Relaxed structures from a DFT study of B on Hf's site in HfO2 (P21/c)

They can include metastable forms, forms that only their symmetry keeps from distorting, and reference structures, such as a clean host or a free molecule. Many lattices were held, and may come from another functional. Learned potentials proposed many of the starting structures, and made any amorphous part.

A supercell with the defect (1 B, 47 Hf and 96 O atoms, charge +1), relaxed in HSE06:
144
Lattice="-4.2489 10.3633 -5.2169 4.2489 10.3633 5.2169 11.0918 -5.1816 -5.2374" pbc="T T T"
Hf 7.691 5.392 -8.93
O 6.079 6.413 -8.091
O 6.664 3.842 -7.728
O 6.833 9.094 -7.505
O 8.475 0.86 -7.053
O 3.375 6.079 -7.033
O 8.487 11.251 -7.031
O 8.372 5.832 -6.85
Hf 5.041 10.185 -6.757
Hf 5.142 5.048 -6.743
Hf 7.297 2.371 -6.322
Hf 2.205 7.563 -6.298
B 7.41 8.882 -6.25
O 9.027 3.468 -6.054
O 9.024 -1.747 -6.04
O 3.906 3.495 -6.014
O 3.974 8.648 -5.99
O -1.206 8.655 -6.012
O 8.739 8.68 -6.008
O 10.863 -3.925 -5.396
O 10.862 1.255 -5.357
O 10.798 6.462 -5.355
O 10.861 11.631 -5.35
O 5.749 1.236 -5.336
O 0.645 6.445 -5.338
O 0.62 11.622 -5.336
O 5.728 11.604 -5.323
O 5.629 6.328 -5.184
O 6.477 9.138 -5.223
O 6.24 3.857 -5.123
O 1.111 9.113 -5.117
O 8.075 1.685 -4.447
O 2.928 6.925 -4.381
O 2.934 12.085 -4.433
O 8.046 12.101 -4.434
O -2.199 12.081 -4.348
Hf 4.63 2.804 -4.161
Hf 9.754 2.81 -4.157
Hf 4.694 7.899 -4.166
Hf 9.75 -2.465 -4.15
Hf -0.465 7.999 -4.135
Hf 9.768 8.01 -4.103
Hf -0.473 13.16 -4.124
Hf 4.642 13.179 -4.14
Hf 9.755 13.193 -4.139
O 7.949 6.983 -3.999
Hf 6.884 0.205 -3.713
Hf 12 0.237 -3.723
Hf 6.767 5.323 -3.705
Hf 1.753 5.396 -3.686
Hf 11.986 5.401 -3.713
Hf 1.787 10.564 -3.707
Hf 6.902 10.627 -3.657
Hf 11.984 10.593 -3.713
Hf 6.871 15.745 -3.686
O 8.674 -0.886 -3.394
O 3.463 4.299 -3.389
O 8.573 4.299 -3.444
O -1.629 9.499 -3.387
O 3.505 9.501 -3.438
O 8.635 9.559 -3.425
O 8.559 14.647 -3.41
O 3.466 14.672 -3.408
O 5.321 1.329 -2.74
O 10.428 1.338 -2.737
O 0.187 6.512 -2.727
O 10.417 6.529 -2.747
O 0.181 11.684 -2.71
O 5.316 11.72 -2.719
O 10.426 11.706 -2.735
O 5.305 16.887 -2.725
O 5.272 6.504 -2.645
O 5.81 9.025 -2.573
O 5.813 -1.334 -2.505
O 0.652 3.839 -2.47
O 5.767 3.848 -2.499
O 10.891 3.854 -2.519
O 0.704 9.013 -2.507
O 10.901 9.019 -2.53
O 0.664 14.205 -2.496
O 5.77 14.228 -2.495
O 7.64 6.081 -1.873
O 2.501 0.875 -1.81
O 7.61 0.88 -1.828
O 2.48 6.026 -1.788
O 12.721 6.042 -1.839
O 2.497 11.23 -1.812
O 7.627 11.255 -1.806
O 2.499 16.435 -1.825
Hf 9.332 4.954 -1.556
Hf 4.223 10.146 -1.562
Hf -0.882 15.378 -1.552
Hf 4.223 -0.215 -1.539
Hf -0.911 4.952 -1.51
Hf 4.198 4.964 -1.503
Hf -0.816 10.112 -1.518
Hf 9.343 10.154 -1.53
Hf 4.211 15.342 -1.527
Hf 1.324 2.369 -1.075
Hf 6.42 2.38 -1.085
Hf 11.548 2.391 -1.089
Hf 1.336 7.543 -1.093
Hf 11.55 7.545 -1.103
Hf 6.435 7.57 -1.101
Hf 1.322 12.735 -1.093
Hf 6.444 12.77 -1.079
Hf 1.33 17.931 -1.078
O 3.027 3.452 -0.771
O 8.137 3.482 -0.812
O 13.268 3.467 -0.825
O 3.057 8.635 -0.817
O 8.165 8.648 -0.826
O 3.017 13.842 -0.8
O 4.872 6.44 -0.087
O 9.979 6.423 -0.138
O 4.867 11.622 -0.125
O 5.346 3.923 0.109
O 10.456 3.913 0.099
O 0.25 9.112 0.103
O 5.368 9.109 0.076
O 10.483 9.095 0.098
O 0.114 14.29 0.065
O 5.334 14.29 0.122
O 0.232 19.483 0.111
O 0.217 3.913 0.191
O 2.076 6.907 0.803
O 7.197 6.88 0.757
O 12.274 6.889 0.765
O 2.036 12.098 0.792
O 7.18 12.077 0.788
O 2.074 17.264 0.797
Hf 3.793 7.994 1.065
Hf 8.906 7.978 1.065
Hf 3.776 13.166 1.08
Hf 6.009 5.398 1.519
Hf 6.007 10.579 1.511
O 2.621 4.325 1.823
O 2.611 9.5 1.787
O 7.729 9.48 1.8
O 2.593 14.667 1.803
O 4.421 6.503 2.511
O 4.444 11.691 2.475
O 4.921 9.018 2.701
Hf 3.353 10.144 3.67
